Relaxed structures from a DFT study of gaseous MoCpCl(CO); name: carbonylchloro(cyclopentadienyl)molybdenum

They can include metastable forms and fragments. An ion may have rearranged or come apart. Learned potentials proposed many of the starting structures.

The neutral form of MoCpCl(CO) (6 C, 1 Cl, 5 H, 1 Mo and 1 O atoms, triplet), relaxed in ωB97X-D3(BJ):
14
pbc="F F F"
Mo -0.106 -0.087 1.139
C 0.106 0.988 -0.839
C -0.808 -0.105 -1.017
C -0.081 -1.313 -0.789
C 1.277 -0.987 -0.513
C 1.381 0.432 -0.508
H -0.116 2.045 -0.979
H -1.854 -0.033 -1.311
H -0.499 -2.32 -0.824
H 2.074 -1.693 -0.279
H 2.284 1.003 -0.291
Cl 0.537 -0.869 3.211
C -1.65 1.108 1.492
O -2.546 1.83 1.509

The cation of MoCpCl(CO) (6 C, 1 Cl, 5 H, 1 Mo and 1 O atoms, charge +1, doublet), relaxed in ωB97X-D3(BJ):
14
pbc="F F F"
Mo -0.24 -0.284 1.135
C -0.797 -0.177 -1.068
C -0.159 -1.412 -0.744
C 1.193 -1.111 -0.345
C 1.38 0.295 -0.434
C 0.167 0.864 -0.893
H -1.82 -0.053 -1.423
H -0.61 -2.404 -0.813
H 1.947 -1.834 -0.024
H 2.288 0.842 -0.175
H 0.001 1.926 -1.083
Cl -0.789 -0.843 3.193
C -1.045 1.586 1.276
O -1.518 2.604 1.397

The anion of MoCpCl(CO) (6 C, 1 Cl, 5 H, 1 Mo and 1 O atoms, charge -1, doublet), relaxed in ωB97X-D3(BJ):
14
pbc="F F F"
Mo 1.02 -0.01 0.577
C -1.008 -0.878 -0.089
C -0.185 -0.87 -1.26
C 0.086 0.478 -1.631
C -0.511 1.308 -0.638
C -1.213 0.487 0.299
H -1.44 -1.755 0.393
H 0.167 -1.757 -1.79
H 0.713 0.808 -2.459
H -0.455 2.398 -0.605
H -1.828 0.833 1.13
Cl 3.392 0.395 0.25
C 0.798 -0.542 2.369
O 0.462 -0.894 3.453
